Relaxed structures: C2/m Nb6C5(021) on P42/mnm MgF2(101)

2 cells of Nb6C5(021) on 3 of MgF2(101), with [1-12] along [1-1-1]; the film is strained by +1.8% and −3.1% in the plane and +0.8% along its normal. The learned potential PET-MAD placed the film on the substrate, for up to three pairs of terminations. DFT then relaxed up to 6 Å on each side of the interface, with the rest of the substrate held and the rest of the film rigid, and the same atoms of each slab alone.

The interface (40 C, 96 F, 48 Mg and 48 Nb atoms), relaxed in r2SCAN+rVV10:
232
Lattice="4.5863 5.495 0 -9.1727 5.495 0 0 0 48" pbc="T T F"
F -3.678 2.258 6.977
F 0.908 2.258 6.977
F -7.792 5.004 6.975
F -3.205 5.004 6.975
F 1.381 5.004 6.975
F -3.678 7.753 6.977
Mg 0.13 0.723 7.765
Mg -2.424 3.471 7.764
Mg 2.162 3.471 7.764
Mg -4.457 6.218 7.765
Mg 0.13 6.218 7.765
Mg -2.424 8.966 7.764
F -1.399 1.837 8.43
F -5.483 4.585 8.432
F -0.896 4.585 8.432
F 3.69 4.585 8.432
F -5.986 7.332 8.43
F -1.399 7.332 8.43
F -3.196 3.345 9.555
F 1.39 3.345 9.555
F -8.271 6.093 9.555
F -3.684 6.093 9.555
F 0.902 6.093 9.555
F -3.196 8.84 9.555
Mg -2.273 1.75 10.265
Mg -4.607 4.497 10.265
Mg -0.021 4.497 10.265
Mg -6.859 7.245 10.265
Mg -2.273 7.245 10.265
Mg -4.607 9.992 10.265
F -0.897 2.903 11.03
F -5.982 5.651 11.03
F -1.395 5.651 11.03
F 3.191 5.651 11.03
F -5.484 8.398 11.03
F -0.897 8.398 11.03
F 1.388 1.682 12.04
F -3.681 4.429 12.04
F 0.905 4.429 12.04
F -3.198 7.177 12.04
F 1.388 7.177 12.04
F -3.682 9.924 12.04
Mg -4.586 2.84 12.805
Mg 0 2.84 12.805
Mg -6.88 5.588 12.805
Mg -2.293 5.588 12.805
Mg 2.293 5.588 12.805
Mg -4.586 8.335 12.805
F -0.905 1.252 13.569
F -5.975 3.999 13.569
F -1.388 3.999 13.569
F 3.198 3.999 13.569
F -5.491 6.747 13.569
F -0.905 6.747 13.569
F -3.681 2.762 14.566
F 0.905 2.762 14.566
F -7.784 5.51 14.566
F -3.198 5.51 14.566
F 1.388 5.51 14.566
F -3.681 8.257 14.566
Mg 0 1.173 15.331
Mg -2.293 3.921 15.331
Mg 2.293 3.921 15.331
Mg -4.586 6.668 15.331
Mg 0 6.668 15.331
Mg -2.293 9.416 15.331
F -1.388 2.332 16.095
F -5.491 5.08 16.095
F -0.905 5.08 16.095
F 3.682 5.08 16.095
F -5.975 7.827 16.095
F -1.388 7.827 16.095
F 0.905 1.095 17.092
F -3.198 3.842 17.092
F 1.388 3.842 17.092
F -3.682 6.59 17.092
F 0.905 6.59 17.092
F -3.198 9.338 17.092
Mg -2.293 2.254 17.857
Mg -4.586 5.001 17.857
Mg 0 5.001 17.857
Mg -6.88 7.749 17.857
Mg -2.293 7.749 17.857
Mg -4.586 10.496 17.857
F -5.491 3.413 18.622
F -0.905 3.413 18.622
F -5.975 6.16 18.622
F -1.388 6.16 18.622
F 3.198 6.16 18.622
F -5.491 8.908 18.622
F -3.198 2.175 19.618
F 1.388 2.175 19.618
F -3.681 4.923 19.618
F 0.905 4.923 19.618
F -3.198 7.67 19.618
F -3.682 10.418 19.618
Mg -4.586 3.334 20.383
Mg 0 3.334 20.383
Mg -6.88 6.082 20.383
Mg -2.293 6.082 20.383
Mg 2.293 6.082 20.383
Mg -4.586 8.829 20.383
F -0.89 1.727 21.147
F -1.4 4.484 21.127
F -0.886 7.222 21.14
F -5.965 4.496 21.153
F 3.175 4.468 21.161
F -5.486 7.248 21.154
F 0.878 3.249 22.174
F -3.699 3.255 22.163
F -7.75 6.023 22.173
F -3.182 6.038 22.151
F 1.408 5.993 22.176
F -3.688 8.805 22.163
Mg -0.004 1.638 22.934
Mg -6.824 4.441 22.941
Mg -2.293 4.418 22.872
Mg -0.006 7.13 22.918
Mg -4.588 7.22 22.916
Mg 2.281 4.367 22.962
F -1.45 2.781 23.625
F -1.399 8.292 23.642
F -0.873 5.513 23.66
F 3.718 5.499 23.665
F -5.404 5.609 23.679
F -6.018 8.275 23.761
F 0.871 1.536 24.745
F -3.119 4.435 24.656
F 0.846 7.036 24.732
F -3.637 7.244 24.683
F -3.132 9.862 24.739
F 1.371 4.296 24.761
Mg -2.396 2.754 25.353
Mg -4.421 5.688 25.447
Mg -4.596 10.874 25.446
Mg -0.083 5.342 25.469
Mg -2.205 8.282 25.477
Mg -6.959 8.138 25.64
F -5.302 3.978 25.846
F -1.395 1.199 25.997
F -0.998 3.779 26.195
F -1.279 6.701 26.152
F -5.572 9.406 26.205
F -5.993 6.535 26.272
Nb -0.468 1.883 27.82
C 1.293 2.945 27.873
Nb -5.112 4.453 27.902
C -3.408 5.645 27.864
C -8.837 5.534 28.349
Nb 3.059 4.13 28.377
Nb -1.617 6.842 28.376
C -4.255 2.736 28.475
Nb -6.964 6.734 28.847
Nb -2.385 3.99 28.889
C -0.536 5.25 29.048
C -5.125 8.012 29.097
Nb -3.312 9.364 29.422
Nb 1.273 6.608 29.463
C -1.352 2.289 29.699
C -5.974 5.037 29.738
Nb 0.482 3.642 29.95
Nb -4.152 6.362 29.955
C 2.363 4.801 30.275
C -2.262 7.535 30.275
Nb -0.433 0.52 30.503
Nb -5.052 3.244 30.559
Nb -1.157 5.829 31.232
Nb -5.736 8.594 31.232
C 0.648 7.045 31.44
C -3.934 9.796 31.438
Nb -2.028 2.742 31.783
Nb -6.63 5.488 31.785
C -0.197 4.059 32.024
C -4.798 6.812 32.025
Nb 1.665 5.269 32.218
Nb -2.938 8.011 32.221
C -1.055 1.092 32.608
C -5.656 3.837 32.621
Nb 0.805 2.417 33.007
Nb -3.782 5.168 33.005
C 2.67 3.624 33.22
C -1.916 6.371 33.22
Nb -0.091 7.677 33.45
Nb -4.678 10.425 33.45
C -2.775 3.362 33.786
C -7.362 6.109 33.786
Nb -0.999 4.582 34.022
Nb -5.586 7.329 34.022
Nb -1.66 1.696 34.721
Nb -6.246 4.444 34.721
C 0.116 2.914 34.956
C -4.47 5.661 34.956
Nb 2.016 4.093 35.293
Nb -2.57 6.84 35.293
C 3.839 5.401 35.522
C -0.748 8.148 35.522
Nb -3.453 3.867 35.751
Nb -8.039 6.615 35.751
C -1.59 5.173 36.119
C -6.177 7.921 36.119
Nb 0.261 6.487 36.501
Nb -4.325 9.234 36.501
C -2.452 2.207 36.722
C -7.038 4.955 36.722
Nb -0.622 3.502 36.982
Nb -5.208 6.25 36.982
C 1.283 4.7 37.315
C -3.303 7.447 37.315
Nb 3.082 5.929 37.493
Nb -1.504 8.676 37.493
Nb 2.392 3.002 38.17
Nb -2.194 5.749 38.17
C -0.398 6.984 38.483
C -4.985 9.731 38.483
Nb -3.073 2.643 38.797
Nb -7.659 5.39 38.797
C -1.295 4 39.082
C -5.882 6.747 39.082
Nb 0.67 5.156 39.274
Nb -3.916 7.904 39.274
C 2.485 6.493 39.665
C -2.102 9.241 39.665
Nb -0.266 2.282 39.808
Nb -4.853 5.029 39.808
C 1.609 3.505 40.32
Nb 3.527 4.89 40.345
C -2.977 6.253 40.32
Nb -1.059 7.637 40.345
C -3.89 3.385 40.761
C -8.476 6.133 40.761
Nb -2.191 4.501 40.923
Nb -6.777 7.249 40.923

The strained slab of C2/m Nb6C5(021) alone (40 C and 48 Nb atoms), relaxed in r2SCAN+rVV10:
88
Lattice="4.5863 5.495 0 -9.1727 5.495 0 0 0 26.88" pbc="T T F"
Nb -0.376 1.822 6.905
Nb -4.963 4.57 6.905
C 1.335 2.926 7.015
C -3.251 5.673 7.015
C -4.183 2.782 7.485
Nb 3.09 4.138 7.481
C -8.77 5.53 7.485
Nb -1.496 6.885 7.481
Nb -2.285 3.982 7.922
Nb -6.872 6.73 7.922
C -0.462 5.285 8.156
C -5.048 8.032 8.156
Nb 1.354 6.64 8.524
Nb -3.232 9.387 8.524
C -1.281 2.298 8.758
C -5.867 5.046 8.758
Nb 0.532 3.643 9.013
Nb -4.054 6.39 9.013
C 2.429 4.819 9.336
C -2.158 7.566 9.336
Nb -0.36 0.536 9.611
Nb -4.947 3.283 9.611
Nb -1.071 5.862 10.314
Nb -5.657 8.61 10.314
C 0.731 7.072 10.511
C -3.855 9.819 10.511
Nb -1.948 2.772 10.841
Nb -6.534 5.52 10.841
C -0.126 4.088 11.096
C -4.712 6.836 11.096
Nb 1.74 5.29 11.289
Nb -2.847 8.037 11.289
C -0.98 1.116 11.681
C -5.566 3.863 11.681
Nb 0.888 2.441 12.068
Nb -3.698 5.189 12.068
C 2.752 3.645 12.29
C -1.834 6.392 12.29
Nb -0.009 7.698 12.52
Nb -4.596 10.446 12.52
C -2.693 3.383 12.856
C -7.28 6.13 12.856
Nb -0.917 4.603 13.092
Nb -5.504 7.35 13.092
Nb -1.578 1.717 13.791
Nb -6.164 4.465 13.791
C 0.198 2.935 14.026
C -4.388 5.682 14.026
Nb 2.098 4.114 14.363
Nb -2.488 6.861 14.363
C 3.921 5.421 14.592
C -0.666 8.169 14.592
Nb -3.371 3.888 14.822
Nb -7.957 6.636 14.822
C -1.508 5.194 15.189
C -6.095 7.942 15.189
Nb 0.343 6.508 15.571
Nb -4.243 9.255 15.571
C -2.37 2.228 15.792
C -6.956 4.976 15.792
Nb -0.54 3.524 16.052
Nb -5.126 6.271 16.052
C 1.365 4.721 16.385
C -3.221 7.468 16.385
Nb 3.165 5.95 16.563
Nb -1.422 8.697 16.563
Nb 2.474 3.023 17.24
Nb -2.112 5.77 17.24
C -0.316 7.005 17.554
C -4.903 9.752 17.554
Nb -2.991 2.664 17.867
Nb -7.577 5.411 17.867
C -1.213 4.021 18.152
C -5.8 6.768 18.152
Nb 0.752 5.177 18.344
Nb -3.834 7.925 18.344
C 2.567 6.514 18.735
C -2.02 9.261 18.735
Nb -0.184 2.303 18.878
Nb -4.771 5.05 18.878
C 1.691 3.526 19.39
Nb 3.609 4.911 19.415
C -2.895 6.274 19.39
Nb -0.977 7.658 19.415
C -3.808 3.406 19.831
C -8.394 6.154 19.831
Nb -2.109 4.522 19.993
Nb -6.695 7.27 19.993

The interface (40 C, 96 F, 48 Mg and 48 Nb atoms), relaxed in r2SCAN+rVV10:
232
Lattice="4.5863 5.495 0 -9.1727 5.495 0 0 0 48" pbc="T T F"
F -3.678 2.258 6.835
F 0.908 2.258 6.835
F -7.792 5.004 6.833
F -3.205 5.004 6.833
F 1.381 5.004 6.833
F -3.678 7.753 6.835
Mg 0.13 0.723 7.622
Mg -2.424 3.471 7.621
Mg 2.162 3.471 7.621
Mg -4.457 6.218 7.622
Mg 0.13 6.218 7.622
Mg -2.424 8.966 7.621
F -1.399 1.837 8.288
F -5.483 4.585 8.289
F -0.896 4.585 8.289
F 3.69 4.585 8.289
F -5.986 7.332 8.288
F -1.399 7.332 8.288
F -3.196 3.345 9.412
F 1.39 3.345 9.412
F -8.271 6.093 9.412
F -3.684 6.093 9.412
F 0.902 6.093 9.412
F -3.196 8.84 9.412
Mg -2.273 1.75 10.122
Mg -4.607 4.497 10.122
Mg -0.021 4.497 10.122
Mg -6.859 7.245 10.122
Mg -2.273 7.245 10.122
Mg -4.607 9.992 10.122
F -0.897 2.903 10.887
F -5.982 5.651 10.887
F -1.395 5.651 10.887
F 3.191 5.651 10.887
F -5.484 8.398 10.887
F -0.897 8.398 10.887
F 1.388 1.682 11.897
F -3.681 4.429 11.897
F 0.905 4.429 11.897
F -3.198 7.177 11.897
F 1.388 7.177 11.897
F -3.682 9.924 11.897
Mg -4.586 2.84 12.662
Mg 0 2.84 12.662
Mg -6.88 5.588 12.662
Mg -2.293 5.588 12.662
Mg 2.293 5.588 12.662
Mg -4.586 8.335 12.662
F -0.905 1.252 13.427
F -5.975 3.999 13.427
F -1.388 3.999 13.427
F 3.198 3.999 13.427
F -5.491 6.747 13.427
F -0.905 6.747 13.427
F -3.681 2.762 14.423
F 0.905 2.762 14.423
F -7.784 5.51 14.423
F -3.198 5.51 14.423
F 1.388 5.51 14.423
F -3.681 8.257 14.423
Mg 0 1.173 15.188
Mg -2.293 3.921 15.188
Mg 2.293 3.921 15.188
Mg -4.586 6.668 15.188
Mg 0 6.668 15.188
Mg -2.293 9.416 15.188
F -1.388 2.332 15.953
F -5.491 5.08 15.953
F -0.905 5.08 15.953
F 3.682 5.08 15.953
F -5.975 7.827 15.953
F -1.388 7.827 15.953
F 0.905 1.095 16.949
F -3.198 3.842 16.949
F 1.388 3.842 16.949
F -3.682 6.59 16.949
F 0.905 6.59 16.949
F -3.198 9.338 16.949
Mg -2.293 2.254 17.714
Mg -4.586 5.001 17.714
Mg 0 5.001 17.714
Mg -6.88 7.749 17.714
Mg -2.293 7.749 17.714
Mg -4.586 10.496 17.714
F -5.491 3.413 18.479
F -0.905 3.413 18.479
F -5.975 6.16 18.479
F -1.388 6.16 18.479
F 3.198 6.16 18.479
F -5.491 8.908 18.479
F -3.198 2.175 19.476
F 1.388 2.175 19.476
F -3.681 4.923 19.476
F 0.905 4.923 19.476
F -3.198 7.67 19.476
F -3.682 10.418 19.476
Mg -4.586 3.334 20.24
Mg 0 3.334 20.24
Mg -6.88 6.082 20.24
Mg -2.293 6.082 20.24
Mg 2.293 6.082 20.24
Mg -4.586 8.829 20.24
F -0.899 1.752 21.01
F -5.984 4.484 20.984
F -1.413 4.466 21.02
F 3.209 4.497 21.005
F -5.467 7.215 20.993
F -0.89 7.222 21.009
F -3.71 3.249 22.036
F 0.902 3.313 22.02
F -7.763 6.038 22.012
F -3.177 5.987 22.038
F 1.428 6.022 22.035
F -3.692 8.737 22.023
Mg -6.877 4.413 22.728
Mg -0.001 1.726 22.775
Mg -2.309 4.364 22.832
Mg 2.361 4.442 22.797
Mg -4.595 7.112 22.778
Mg 0.004 7.13 22.8
F -5.461 5.497 23.538
F -0.868 5.497 23.528
F 3.778 5.611 23.541
F -5.986 8.281 23.482
F -1.432 8.28 23.5
F -1.433 2.779 23.63
F 0.956 1.759 24.533
F -3.095 9.932 24.516
F -3.238 4.279 24.637
F 1.474 4.363 24.59
F -3.746 7.014 24.594
F 0.869 7.028 24.626
Mg -2.414 8.229 25.199
Mg 0.005 5.357 25.303
Mg -8.972 5.702 25.323
Mg -6.774 8.279 25.328
Mg -4.692 5.311 25.371
Mg -2.351 2.636 25.524
F -5.267 9.457 25.668
F -1.399 6.683 25.848
F -5.869 6.694 26.024
F -0.968 3.907 26.074
F -1.395 1.015 26.154
F -5.667 3.758 26.156
Nb -0.402 7.346 27.636
C -3.253 2.972 27.692
C -7.978 5.655 27.655
Nb -5.086 9.911 27.72
Nb -1.523 4.225 28.248
C 0.419 5.533 28.163
Nb -6.233 6.933 28.249
C -4.21 8.223 28.314
Nb 2.285 6.832 28.744
Nb -2.323 9.6 28.764
C -0.468 2.601 28.913
C -5.066 5.337 28.876
Nb 1.301 3.875 29.19
Nb -3.311 6.594 29.25
C 3.283 5.045 29.544
C -1.271 7.814 29.477
Nb 0.516 0.851 29.757
Nb -4.03 3.632 29.752
Nb -0.215 6.118 30.407
Nb -4.798 8.868 30.476
C -2.979 1.835 30.668
C -7.579 4.575 30.694
Nb -1.088 3.042 31.049
Nb -5.69 5.772 31.059
C 0.763 4.342 31.239
C -3.826 7.084 31.245
Nb 2.623 5.543 31.475
Nb -1.935 8.273 31.45
C -0.098 1.371 31.859
C -4.686 4.112 31.86
Nb 1.768 2.682 32.226
Nb -2.813 5.422 32.231
C -0.941 6.638 32.445
C -5.536 9.396 32.467
Nb -3.713 2.459 32.661
Nb -8.3 5.218 32.677
C -1.803 3.633 33.022
C -6.389 6.38 33.022
Nb -0.027 4.853 33.258
Nb -4.613 7.601 33.258
Nb -0.688 1.967 33.957
Nb -5.274 4.715 33.957
C 1.089 3.185 34.192
C -3.498 5.933 34.192
Nb 2.989 4.364 34.529
Nb -1.597 7.111 34.529
C -4.361 2.924 34.758
C -8.948 5.672 34.758
Nb -2.48 4.138 34.987
Nb -7.066 6.886 34.987
C -0.625 5.458 35.364
C -5.211 8.206 35.364
Nb 1.23 6.76 35.73
Nb -3.356 9.507 35.73
C -1.464 2.477 35.946
C -6.051 5.225 35.946
Nb 0.35 3.789 36.219
Nb -4.237 6.536 36.219
C 2.252 4.97 36.548
C -2.334 7.717 36.548
Nb -0.552 0.709 36.764
Nb -5.138 3.456 36.764
Nb -1.227 6.028 37.404
Nb -5.814 8.775 37.404
C 0.561 7.264 37.695
C -4.025 10.011 37.695
Nb -2.099 2.952 37.971
Nb -6.685 5.699 37.971
C -0.292 4.242 38.32
C -4.878 6.99 38.32
Nb 1.607 5.429 38.52
Nb -2.98 8.177 38.52
C -1.137 1.293 38.896
C -5.723 4.041 38.896
Nb 0.752 2.583 39.358
Nb -3.835 5.331 39.358
C 2.606 3.85 39.588
C -1.981 6.598 39.588
Nb -0.109 7.817 39.56
Nb -4.695 10.564 39.56
C -2.856 3.523 40.092
C -7.443 6.271 40.092
Nb -1.083 4.754 40.184
Nb -5.669 7.502 40.184
Nb -1.834 1.935 40.79
Nb -6.42 4.683 40.79
C -0.249 3.035 41.117
C -4.836 5.782 41.117

The strained slab of C2/m Nb6C5(021) alone (40 C and 48 Nb atoms), relaxed in r2SCAN+rVV10:
88
Lattice="4.5863 5.495 0 -9.1727 5.495 0 0 0 26.88" pbc="T T F"
Nb -0.367 7.207 6.715
Nb -4.953 9.954 6.715
C -3.245 2.866 6.81
C -7.831 5.614 6.81
C 0.426 5.465 7.338
C -4.16 8.213 7.338
Nb -1.527 4.18 7.356
Nb -6.113 6.927 7.355
Nb 2.34 6.784 7.823
Nb -2.246 9.532 7.823
C -0.413 2.565 7.953
C -4.999 5.312 7.953
Nb 1.345 3.829 8.299
Nb -3.242 6.577 8.299
C 3.361 5.003 8.549
C -1.226 7.75 8.549
Nb 0.584 0.827 8.818
Nb -4.002 3.575 8.818
Nb -0.144 6.089 9.518
Nb -4.731 8.837 9.518
C -2.93 1.802 9.743
C -7.516 4.55 9.743
Nb -1.056 3.012 10.109
Nb -5.643 5.759 10.109
C 0.82 4.313 10.306
C -3.767 7.06 10.306
Nb 2.71 5.503 10.516
Nb -1.877 8.25 10.516
C -0.044 1.331 10.92
C -4.631 4.078 10.92
Nb 1.823 2.646 11.289
Nb -2.763 5.393 11.289
C -0.891 6.609 11.517
C -5.478 9.357 11.517
Nb -3.658 2.433 11.746
Nb -8.244 5.18 11.746
C -1.749 3.603 12.086
C -6.336 6.35 12.086
Nb 0.026 4.823 12.322
Nb -4.56 7.57 12.322
Nb -0.634 1.937 13.021
Nb -5.221 4.684 13.021
C 1.142 3.155 13.256
C -3.445 5.902 13.256
Nb 3.042 4.333 13.592
Nb -1.544 7.081 13.592
C -4.308 2.894 13.821
C -8.895 5.641 13.821
Nb -2.427 4.108 14.051
Nb -7.013 6.856 14.051
C -0.572 5.428 14.428
C -5.158 8.175 14.428
Nb 1.283 6.729 14.794
Nb -3.303 9.477 14.794
C -1.411 2.447 15.01
C -5.997 5.194 15.01
Nb 0.403 3.759 15.283
Nb -4.184 6.506 15.283
C 2.306 4.939 15.612
C -2.281 7.687 15.612
Nb -0.498 0.678 15.828
Nb -5.085 3.426 15.828
Nb -1.174 5.997 16.468
Nb -5.76 8.745 16.468
C 0.615 7.233 16.759
C -3.972 9.981 16.759
Nb -2.046 2.921 17.035
Nb -6.632 5.669 17.035
C -0.239 4.212 17.384
C -4.825 6.96 17.384
Nb 1.66 5.399 17.584
Nb -2.927 8.146 17.584
C -1.084 1.263 17.959
C -5.67 4.01 17.959
Nb 0.805 2.553 18.422
Nb -3.781 5.301 18.422
Nb -0.055 7.786 18.623
Nb -4.642 10.534 18.623
C 2.659 3.82 18.652
C -1.927 6.567 18.652
C -2.803 3.493 19.156
Nb -1.03 4.724 19.247
C -7.39 6.24 19.156
Nb -5.616 7.471 19.247
Nb -1.78 1.905 19.854
Nb -6.367 4.652 19.854
C -0.196 3.005 20.181
C -4.782 5.752 20.181

The interface (40 C, 96 F, 48 Mg and 48 Nb atoms), relaxed in r2SCAN+rVV10:
232
Lattice="4.5863 5.495 0 -9.1727 5.495 0 0 0 48" pbc="T T F"
F -3.678 2.258 6.942
F 0.908 2.258 6.942
F -7.792 5.004 6.94
F -3.205 5.004 6.94
F 1.381 5.004 6.94
F -3.678 7.753 6.942
Mg 0.13 0.723 7.729
Mg -2.424 3.471 7.728
Mg 2.162 3.471 7.728
Mg -4.457 6.218 7.729
Mg 0.13 6.218 7.729
Mg -2.424 8.966 7.728
F -1.399 1.837 8.395
F -5.483 4.585 8.396
F -0.896 4.585 8.396
F 3.69 4.585 8.396
F -5.986 7.332 8.395
F -1.399 7.332 8.395
F -3.196 3.345 9.519
F 1.39 3.345 9.519
F -8.271 6.093 9.519
F -3.684 6.093 9.519
F 0.902 6.093 9.519
F -3.196 8.84 9.519
Mg -2.273 1.75 10.229
Mg -4.607 4.497 10.229
Mg -0.021 4.497 10.229
Mg -6.859 7.245 10.229
Mg -2.273 7.245 10.229
Mg -4.607 9.992 10.229
F -0.897 2.903 10.994
F -5.982 5.651 10.994
F -1.395 5.651 10.994
F 3.191 5.651 10.994
F -5.484 8.398 10.994
F -0.897 8.398 10.994
F 1.388 1.682 12.004
F -3.681 4.429 12.004
F 0.905 4.429 12.004
F -3.198 7.177 12.004
F 1.388 7.177 12.004
F -3.682 9.924 12.004
Mg -4.586 2.84 12.769
Mg 0 2.84 12.769
Mg -6.88 5.588 12.769
Mg -2.293 5.588 12.769
Mg 2.293 5.588 12.769
Mg -4.586 8.335 12.769
F -0.905 1.252 13.534
F -5.975 3.999 13.534
F -1.388 3.999 13.534
F 3.198 3.999 13.534
F -5.491 6.747 13.534
F -0.905 6.747 13.534
F -3.681 2.762 14.53
F 0.905 2.762 14.53
F -7.784 5.51 14.53
F -3.198 5.51 14.53
F 1.388 5.51 14.53
F -3.681 8.257 14.53
Mg 0 1.173 15.295
Mg -2.293 3.921 15.295
Mg 2.293 3.921 15.295
Mg -4.586 6.668 15.295
Mg 0 6.668 15.295
Mg -2.293 9.416 15.295
F -1.388 2.332 16.06
F -5.491 5.08 16.06
F -0.905 5.08 16.06
F 3.682 5.08 16.06
F -5.975 7.827 16.06
F -1.388 7.827 16.06
F 0.905 1.095 17.057
F -3.198 3.842 17.057
F 1.388 3.842 17.057
F -3.682 6.59 17.057
F 0.905 6.59 17.057
F -3.198 9.338 17.057
Mg -2.293 2.254 17.821
Mg -4.586 5.001 17.821
Mg 0 5.001 17.821
Mg -6.88 7.749 17.821
Mg -2.293 7.749 17.821
Mg -4.586 10.496 17.821
F -5.491 3.413 18.586
F -0.905 3.413 18.586
F -5.975 6.16 18.586
F -1.388 6.16 18.586
F 3.198 6.16 18.586
F -5.491 8.908 18.586
F -3.198 2.175 19.583
F 1.388 2.175 19.583
F -3.681 4.923 19.583
F 0.905 4.923 19.583
F -3.198 7.67 19.583
F -3.682 10.418 19.583
Mg -4.586 3.334 20.347
Mg 0 3.334 20.347
Mg -6.88 6.082 20.347
Mg -2.293 6.082 20.347
Mg 2.293 6.082 20.347
Mg -4.586 8.829 20.347
F -0.929 1.776 21.114
F -5.963 4.507 21.098
F 3.184 4.479 21.139
F -0.884 7.231 21.127
F -5.531 7.256 21.145
F -1.353 4.524 21.156
F -3.628 3.253 22.103
F 0.914 3.267 22.14
F -7.824 6.005 22.073
F -3.221 6.005 22.114
F -3.669 8.709 22.071
F 1.387 5.97 22.162
Mg -6.899 4.431 22.817
Mg -0.021 1.71 22.86
Mg -2.267 4.459 22.922
Mg -4.647 7.173 22.914
Mg 0.056 7.173 22.909
Mg 2.285 4.371 22.986
F 3.678 5.602 23.55
F -1.367 8.353 23.551
F -1.335 2.898 23.726
F -5.581 5.608 23.68
F -0.906 5.657 23.815
F -5.929 8.373 23.842
F -3.433 9.652 24.432
F 1.027 1.524 24.553
F -3.263 4.316 24.617
F -3.611 6.926 24.602
F 0.92 7.19 24.733
F 1.473 4.363 24.932
Mg -9.115 5.495 25.222
Mg -2.362 8.175 25.184
Mg -4.615 5.444 25.475
Mg -2.282 2.886 25.551
Mg 0.04 5.659 25.63
Mg 2.065 2.606 25.824
F -1.441 1.121 25.851
F -6.094 4.218 25.909
F -0.931 4.114 26.261
F -5.551 6.99 26.319
F -1.172 7.209 26.352
F -4.798 9.968 26.821
C 0.735 1.911 27.541
C -3.893 4.686 27.525
Nb -0.932 0.787 27.935
Nb -5.487 3.498 27.88
Nb -0.215 3.655 28.467
Nb -4.828 6.391 28.505
C -1.955 2.434 28.586
C -6.522 5.128 28.648
C -1.063 5.473 29.129
Nb 0.816 6.717 29.125
Nb -3.813 9.463 29.095
C -5.67 8.204 29.168
Nb -2.961 4.221 29.341
Nb -7.558 6.952 29.37
C -0.212 0.171 29.842
C -4.789 2.913 29.824
Nb 2.526 4.293 30.186
Nb -2.052 7.032 30.168
C 0.638 3.129 30.387
C -3.958 5.874 30.391
Nb -1.163 1.829 30.695
Nb -5.765 4.542 30.69
C 1.472 6.133 31.004
C -3.108 8.868 30.993
Nb -0.308 4.898 31.271
Nb -4.886 7.656 31.267
Nb 0.37 7.825 31.921
Nb -4.215 10.57 31.914
C 3.175 3.857 32.157
C -1.417 6.604 32.152
Nb 1.265 2.676 32.483
Nb -3.32 5.424 32.475
C -0.546 1.356 32.749
C -5.131 4.1 32.756
Nb 2.172 5.649 32.964
Nb -2.416 8.399 32.951
C 0.301 4.335 33.33
C -4.286 7.082 33.33
Nb -1.552 3.016 33.703
Nb -6.138 5.763 33.703
C 1.155 7.294 33.936
C -3.432 10.042 33.936
Nb -0.67 5.989 34.166
Nb -5.256 8.736 34.166
C -2.572 4.809 34.502
C -7.159 7.556 34.502
Nb 0.238 0.841 34.737
Nb -4.348 3.589 34.737
Nb 0.899 3.727 35.437
Nb -3.688 6.474 35.437
C -0.878 2.509 35.672
C -5.464 5.257 35.672
Nb 1.8 6.823 36.015
Nb -2.786 9.571 36.015
C -0.027 5.522 36.239
C -4.613 8.269 36.239
Nb -1.901 4.297 36.481
Nb -6.487 7.044 36.481
C -3.766 2.995 36.839
C -8.353 5.742 36.839
Nb 3.573 4.427 37.211
Nb -1.013 7.175 37.211
C 1.682 3.214 37.461
C -2.905 5.962 37.461
Nb -0.182 1.921 37.645
Nb -4.768 4.669 37.645
C 2.513 6.22 38.014
C -2.074 8.967 38.014
Nb 0.717 5 38.241
Nb -3.869 7.747 38.241
Nb -3.152 2.488 38.931
Nb -7.739 5.235 38.931
C -0.34 6.666 39.226
C -4.927 9.413 39.226
Nb 2.234 2.75 39.449
Nb -2.352 5.497 39.449
C 0.453 1.49 39.817
C -4.134 4.237 39.817
Nb 3.194 5.711 39.906
Nb -1.393 8.459 39.906
C 1.301 4.38 40.44
C -3.286 7.128 40.44
Nb -0.626 3.075 40.468
Nb -5.213 5.822 40.468
C -2.368 1.81 40.936
C -6.955 4.558 40.936
Nb 0.527 6.139 41.057
Nb -4.059 8.886 41.057
